Relaxed surfaces of Th3Ru (Pnma)

Miller indices refer to the conventional cell with roughly a = 7.3 Å, b = 9.4 Å, c = 6.5 Å. A slab's termination, or an adsorbate's site, needn't be the most stable one. Unless it was free, the lattice is the bulk crystal's, which may come from another functional.

A (010) slab (4 Ru and 12 Th atoms), relaxed in r2SCAN:
16
Lattice="6.3581 0 0 0 7.092 0 0 0 24.3935" pbc="T T F"
Th 2.042 1.278 7.933
Th 1.137 4.824 7.933
Th 5.387 0.262 9.646
Th 4.15 3.808 9.646
Ru 0.579 2.701 9.655
Ru 2.6 6.247 9.655
Th 2.228 1.292 11.56
Th 0.951 4.838 11.56
Th 5.407 2.254 12.834
Th 4.131 5.8 12.834
Ru 3.758 0.845 14.738
Th 2.208 3.284 14.748
Ru 5.779 4.391 14.738
Th 0.971 6.83 14.748
Th 5.221 2.268 16.461
Th 4.316 5.814 16.461

A (010) slab with H2O added as an adsorbate (2 H, 1 O, 4 Ru and 12 Th atoms), relaxed in r2SCAN with the first 8 atoms held:
19
Lattice="6.3581 0 0 0 7.092 0 0 0 24.3935" pbc="T T F"
Th 2.042 1.278 6.683
Th 1.137 4.824 6.683
Th 5.387 0.262 8.396
Ru 0.579 2.701 8.405
Th 4.15 3.808 8.396
Ru 2.6 6.247 8.405
Th 2.228 1.292 10.31
Th 0.951 4.838 10.31
Th 5.427 2.279 11.599
Th 4.117 5.807 11.596
Th 0.927 6.833 13.447
Ru 3.798 0.848 13.509
Th 2.215 3.23 13.453
Ru 5.859 4.428 13.552
Th 5.266 2.352 15.225
Th 4.2 5.878 15.266
H 1.334 5.239 16.287
O 1.944 5.951 16.589
H 1.385 6.76 16.564

A (010) slab with H2O added as an adsorbate (2 H, 1 O, 4 Ru and 12 Th atoms), relaxed in r2SCAN with the first 8 atoms held:
19
Lattice="6.3581 0 0 0 7.092 0 0 0 24.3935" pbc="T T F"
Th 2.042 1.278 6.683
Th 1.137 4.824 6.683
Th 5.387 0.262 8.396
Ru 0.579 2.701 8.405
Th 4.15 3.808 8.396
Ru 2.6 6.247 8.405
Th 2.228 1.292 10.31
Th 0.951 4.838 10.31
Th 5.428 2.239 11.581
Th 4.122 5.793 11.588
Ru 3.749 0.858 13.449
Th 2.226 3.276 13.496
Ru 5.718 4.355 13.519
Th 0.995 6.793 13.491
Th 5.315 2.28 15.231
Th 4.288 5.865 15.219
H 0.486 4.671 16.419
O 6.114 4.388 17.027
H 0.085 4.524 17.926

A (010) slab with NH3 added as an adsorbate (3 H, 1 N, 4 Ru and 12 Th atoms), relaxed in r2SCAN with the first 8 atoms held:
20
Lattice="6.3581 0 0 0 7.092 0 0 0 24.3935" pbc="T T F"
Th 2.042 1.278 6.683
Th 1.137 4.824 6.683
Th 5.387 0.262 8.396
Ru 0.579 2.701 8.405
Th 4.15 3.808 8.396
Ru 2.6 6.247 8.405
Th 2.228 1.292 10.31
Th 0.951 4.838 10.31
Th 5.414 2.259 11.593
Th 4.112 5.803 11.589
Ru 3.765 0.839 13.527
Th 2.21 3.255 13.476
Ru 5.783 4.386 13.462
Th 0.94 6.817 13.451
Th 5.246 2.317 15.208
Th 4.255 5.844 15.27
H 1.669 6.685 16.918
H 1.802 5.073 17.111
N 2.324 5.945 17.186
H 2.561 6.086 18.165
